Relaxed crystal structures

Ni(HCO2)2·2H2O (P21/c), relaxed in r2SCAN+U:
{"group": "P2_1/c", "cell": {"a": 8.551, "b": 6.984, "c": 9.282, "beta": 97.81}, "sites": [["Ni", "2a", 0, 0, 0], ["Ni", "2d", 0.5, 0, 0.5], ["H", "4e", 0.0299, 0.1591, 0.2706], ["H", "4e", 0.1742, 0.0294, 0.6162], ["H", "4e", 0.1985, 0.1045, 0.2331], ["H", "4e", 0.2629, 0.6045, 0.4481], ["H", "4e", 0.2847, 0.1146, 0.9863], ["H", "4e", 0.4172, 0.7161, 0.7298], ["C", "4e", 0.1761, 0.6136, 0.0672], ["C", "4e", 0.47, 0.2205, 0.2239], ["O", "4e", 0.065, 0.7255, 0.0848], ["O", "4e", 0.0897, 0.1295, 0.1901], ["O", "4e", 0.2169, 0.0233, 0.9265], ["O", "4e", 0.2899, 0.6553, -0.0011], ["O", "4e", 0.4044, 0.1036, 0.2994], ["O", "4e", 0.4123, 0.2303, 0.5971]]}

NiGe(OH)6 (P21), relaxed in r2SCAN+U:
{"group": "P2_1", "cell": {"a": 5.176, "b": 5.237, "c": 7.432, "beta": 89.89}, "sites": [["Ni", "2a", 0.2523, 0, 0.7509], ["Ge", "2a", 0.7521, 0.5006, 0.7496], ["O", "2a", 0.4359, 0.3389, 0.8162], ["O", "2a", 0.3948, 0.3161, 0.1855], ["O", "2a", 0.0948, 0.686, 0.317], ["O", "2a", 0.0718, 0.6627, 0.6839], ["O", "2a", 0.8771, 0.4566, 0.9871], ["O", "2a", 0.6225, 0.5363, 0.5127], ["H", "2a", 0.4237, 0.3448, 0.9484], ["H", "2a", 0.2775, 0.4519, 0.2296], ["H", "2a", 0.0906, 0.6744, 0.4498], ["H", "2a", 0.203, 0.5389, 0.725], ["H", "2a", 0.9599, 0.2896, 0.9928], ["H", "2a", 0.536, 0.7016, 0.5105]]}

Ni(HCO3)2 (P21/c), relaxed in r2SCAN+U:
{"group": "P2_1/c", "cell": {"a": 8.535, "b": 4.484, "c": 5.751, "beta": 114.85}, "sites": [["Ni", "2a", 0, 0, 0], ["C", "4e", 0.2313, 0.0091, 0.5487], ["O", "4e", 0.2231, 0.2809, 0.5866], ["O", "4e", 0.1089, 0.8542, 0.3823], ["O", "4e", 0.3788, 0.874, 0.6928], ["H", "4e", 0.375, 0.664, 0.6455]]}

Ni(HCO3)2 (Pbca), relaxed in r2SCAN+U:
{"group": "Pbca", "cell": {"a": 7.909, "b": 6.917, "c": 7.813}, "sites": [["Ni", "4a", 0, 0, 0], ["C", "8c", 0.3005, 0.3425, 0.2957], ["O", "8c", 0.3134, 0.4526, 0.1701], ["O", "8c", 0.1666, 0.313, 0.3803], ["O", "8c", 0.4373, 0.2411, 0.3464], ["H", "8c", 0.5319, 0.2673, 0.2634]]}

NiH4As2O8 (P2/c), relaxed in r2SCAN+U:
{"group": "P2/c", "cell": {"a": 5.574, "b": 8.51, "c": 6.494, "beta": 89.33}, "sites": [["Ni", "2a", 0, 0, 0], ["As", "2e", 0, 0.3396, 0.75], ["As", "2f", 0.5, 0.8852, 0.75], ["O", "4g", 1.0396, 0.2407, 0.9674], ["O", "4g", 0.2401, 0.9846, 0.7518], ["O", "4g", 0.2405, 0.4648, 0.7045], ["O", "4g", 0.4957, 0.7664, 0.9629], ["H", "4g", 0.2725, 0.5289, 0.8251], ["H", "4g", 0.6677, 0.7508, 0.0005]]}

NiGe(OH)6 (P21), relaxed in r2SCAN+U:
{"group": "P2_1", "cell": {"a": 8.857, "b": 5.226, "c": 9.734, "beta": 89.79}, "sites": [["Ni", "2a", 0.4193, 0.53, 0.2499], ["Ni", "2a", 0.9169, 0.9645, 0.2506], ["Ge", "2a", 0.585, 0.0231, 0.2498], ["Ge", "2a", 0.0823, 0.461, 0.2504], ["O", "2a", 0.4441, 0.2019, 0.1353], ["O", "2a", 0.9305, 0.6191, 0.142], ["O", "2a", 0.7486, 0.1514, 0.147], ["O", "2a", 0.2282, 0.6282, 0.1369], ["O", "2a", 0.5731, 0.7264, 0.1439], ["O", "2a", 0.0957, 0.1526, 0.1459], ["O", "2a", 0.0719, 0.7599, 0.3635], ["O", "2a", 0.581, 0.3249, 0.361], ["O", "2a", 0.7285, 0.8523, 0.3567], ["O", "2a", 0.2496, 0.3592, 0.3605], ["O", "2a", 0.9389, 0.2966, 0.3565], ["O", "2a", 0.416, 0.8834, 0.3522], ["H", "2a", 0.3459, 0.1206, 0.134], ["H", "2a", 0.8374, 0.5212, 0.1516], ["H", "2a", 0.7429, 0.1119, 0.0491], ["H", "2a", 0.1972, 0.8066, 0.1338], ["H", "2a", 0.5508, 0.7486, 0.0463], ["H", "2a", 0.0757, 0.1743, 0.0476], ["H", "2a", 0.1734, 0.8286, 0.3692], ["H", "2a", 0.6763, 0.4152, 0.3505], ["H", "2a", 0.7313, 0.894, 0.4544], ["H", "2a", 0.2783, 0.1795, 0.3558], ["H", "2a", 0.9615, 0.2833, 0.4545], ["H", "2a", 0.4363, 0.8629, 0.4506]]}

Rb2Ni2C6O15 (R-3c), relaxed in r2SCAN+U:
{"group": "R-3c", "cell": {"a": 7.772, "c": 39.355}, "sites": [["Rb", "12c", 0, 0, 0.343], ["Ni", "6a", 0, 0, 0.25], ["Ni", "6b", 0, 0, 0], ["C", "36f", 0.3787, 0.0705, 0.2795], ["O", "36f", 0.2395, 0.1055, 0.2805], ["O", "36f", 0.4951, 0.0898, 0.3029], ["O", "18e", 0.4231, 0, 0.25]]}

K2Ni2C6O15 (R-3c), relaxed in r2SCAN+U:
{"group": "R-3c", "cell": {"a": 7.6, "c": 39.548}, "sites": [["K", "12c", 0, 0, 0.3383], ["Ni", "6a", 0, 0, 0.25], ["Ni", "6b", 0, 0, 0], ["C", "36f", 0.3833, 0.0637, 0.2797], ["O", "36f", 0.2411, 0.0992, 0.2809], ["O", "36f", 0.4987, 0.0785, 0.3034], ["O", "18e", 0.4336, 0, 0.25]]}

K2Ni2C6O15 (R-3c), relaxed in r2SCAN+U:
{"group": "R-3c", "cell": {"a": 7.141, "c": 40.813}, "sites": [["K", "12c", 0, 0, 0.3345], ["Ni", "6a", 0, 0, 0.25], ["Ni", "6b", 0, 0, 0], ["C", "36f", 0.392, 1.0124, 0.2799], ["O", "36f", 0.1963, 0.9526, 0.2822], ["O", "36f", 0.5254, 0.0661, 0.3027], ["O", "18e", 0.4782, 0, 0.25]]}

Cs2Ni2C6O15 (R-3c), relaxed in r2SCAN+U:
{"group": "R-3c", "cell": {"a": 7.996, "c": 38.995}, "sites": [["Cs", "12c", 0, 0, 0.3491], ["Ni", "6a", 0, 0, 0.25], ["Ni", "6b", 0, 0, 0], ["C", "36f", 0.3728, 0.0778, 0.2793], ["O", "36f", 0.2365, 0.1102, 0.2803], ["O", "36f", 0.4909, 0.1034, 0.3024], ["O", "18e", 0.4106, 0, 0.25]]}

Cs2Ni2C6O15 (P-31c), relaxed in r2SCAN+U:
{"group": "P-31c", "cell": {"a": 8.467, "c": 11.964}, "sites": [["Cs", "4f", "2/3", "1/3", 0.561], ["Ni", "2d", "2/3", "1/3", 0.25], ["Ni", "2b", 0, 0, 0], ["C", "12i", 0.3022, 0.0746, 0.3393], ["O", "12i", 0.4707, 0.1375, 0.3449], ["O", "12i", 0.1906, 0.9685, 0.4094], ["O", "6h", 0.222, 0.111, 0.25]]}

NiSn(OH)6 (P21), relaxed in r2SCAN+U:
{"group": "P2_1", "cell": {"a": 5.364, "b": 5.419, "c": 7.699, "beta": 89.65}, "sites": [["Ni", "2a", 0.2524, 0, 0.7506], ["Sn", "2a", 0.7533, 0.5014, 0.7495], ["O", "2a", 0.4189, 0.3332, 0.8187], ["O", "2a", 0.4037, 0.3329, 0.1812], ["O", "2a", 0.0868, 0.6692, 0.32], ["O", "2a", 0.0908, 0.6672, 0.6817], ["O", "2a", 0.8825, 0.455, 0.9993], ["O", "2a", 0.617, 0.5419, 0.5011], ["H", "2a", 0.4077, 0.3433, 0.9462], ["H", "2a", 0.2877, 0.4599, 0.2256], ["H", "2a", 0.0909, 0.657, 0.4476], ["H", "2a", 0.2122, 0.5447, 0.7238], ["H", "2a", 0.9609, 0.2932, 1.0021], ["H", "2a", 0.5346, 0.7019, 0.5023]]}

NiGe(OH)6 (P21), relaxed in r2SCANh:
{"group": "P2_1", "cell": {"a": 5.159, "b": 5.224, "c": 7.41, "beta": 89.87}, "sites": [["Ni", "2a", 0.2523, 0, 0.7508], ["Ge", "2a", 0.7522, 0.5007, 0.7496], ["O", "2a", 0.4368, 0.338, 0.8159], ["O", "2a", 0.3954, 0.3156, 0.1862], ["O", "2a", 0.0935, 0.6871, 0.3168], ["O", "2a", 0.0714, 0.6633, 0.6849], ["O", "2a", 0.8761, 0.4566, 0.9872], ["O", "2a", 0.6236, 0.5364, 0.5127], ["H", "2a", 0.4246, 0.3438, 0.9479], ["H", "2a", 0.2781, 0.4514, 0.2291], ["H", "2a", 0.0893, 0.6751, 0.4493], ["H", "2a", 0.2027, 0.5396, 0.7249], ["H", "2a", 0.9599, 0.2904, 0.9929], ["H", "2a", 0.5362, 0.7008, 0.5103]]}

Na2Ni2C6O15 (R-3c), relaxed in r2SCAN+U:
{"group": "R-3c", "cell": {"a": 7.462, "c": 36.479}, "sites": [["Ni", "12c", 0, 0, 0.3266], ["Na", "6a", 0, 0, 0.25], ["Na", "6b", 0, 0, 0], ["C", "36f", 0.353, 0.9587, 0.2841], ["O", "36f", 0.1897, 0.9597, 0.2878], ["O", "36f", 0.4555, 0.9297, 0.3083], ["O", "18e", 0.454, 0, 0.25]]}

NiGe(OH)6 (P-1), relaxed in r2SCAN+U:
{"group": "P-1", "cell": {"a": 7.436, "b": 7.433, "c": 7.358, "alpha": 90.33, "beta": 89.7, "gamma": 90.1}, "sites": [["Ge", "1a", 0, 0, 0], ["Ge", "1e", 0.5, 0.5, 0], ["Ge", "1f", 0.5, 0, 0.5], ["Ge", "1g", 0, 0.5, 0.5], ["Ni", "1b", 0, 0, 0.5], ["Ni", "1c", 0, 0.5, 0], ["Ni", "1d", 0.5, 0, 0], ["Ni", "1h", 0.5, 0.5, 0.5], ["O", "2i", 0.2365, 0.0547, 0.084], ["O", "2i", 0.2656, 0.4472, 0.0872], ["O", "2i", 0.2368, 0.5721, 0.445], ["O", "2i", 0.2604, 0.9301, 0.4336], ["O", "2i", 0.9414, 0.7351, 0.5845], ["O", "2i", 0.5491, 0.7647, 0.5872], ["O", "2i", 0.4312, 0.7396, 0.9427], ["O", "2i", 0.0714, 0.7635, 0.9344], ["O", "2i", 0.9332, 0.9253, 0.2366], ["O", "2i", 0.5768, 0.9293, 0.2657], ["O", "2i", 0.5721, 0.5735, 0.2365], ["O", "2i", 0.9291, 0.5683, 0.2609], ["H", "2i", 0.2412, 0.1859, 0.0966], ["H", "2i", 0.2589, 0.4941, 0.2122], ["H", "2i", 0.2431, 0.7052, 0.4404], ["H", "2i", 0.2556, 0.9616, 0.304], ["H", "2i", 0.8102, 0.7405, 0.5958], ["H", "2i", 0.504, 0.7587, 0.7131], ["H", "2i", 0.2986, 0.7433, 0.9401], ["H", "2i", 0.041, 0.7565, 0.8045], ["H", "2i", 0.8, 0.9344, 0.2425], ["H", "2i", 0.5649, 0.7961, 0.2579], ["H", "2i", 0.7046, 0.5599, 0.243], ["H", "2i", 0.94, 0.701, 0.2565]]}

NiGe(OH)6 (R-3), relaxed in r2SCAN+U:
{"group": "R-3", "cell": {"a": 10.553, "c": 12.82}, "sites": [["Ge", "3a", 0, 0, 0], ["Ge", "9e", 0.5, 0, 0], ["Ni", "3b", 0, 0, 0.5], ["Ni", "9d", 0.5, 0, 0.5], ["O", "18f", 0.1547, 0.1429, 0.0827], ["O", "18f", 0.0574, 0.2759, 0.2081], ["O", "18f", 0.1641, 0.5173, 0.0717], ["O", "18f", 0.2953, 0.4005, 0.965], ["H", "18f", 0.1105, 0.1817, 0.132], ["H", "18f", 0.0956, 0.3636, 0.1638], ["H", "18f", 0.2158, 0.4818, 0.0263], ["H", "18f", 0.2508, 0.3095, 0.0061]]}
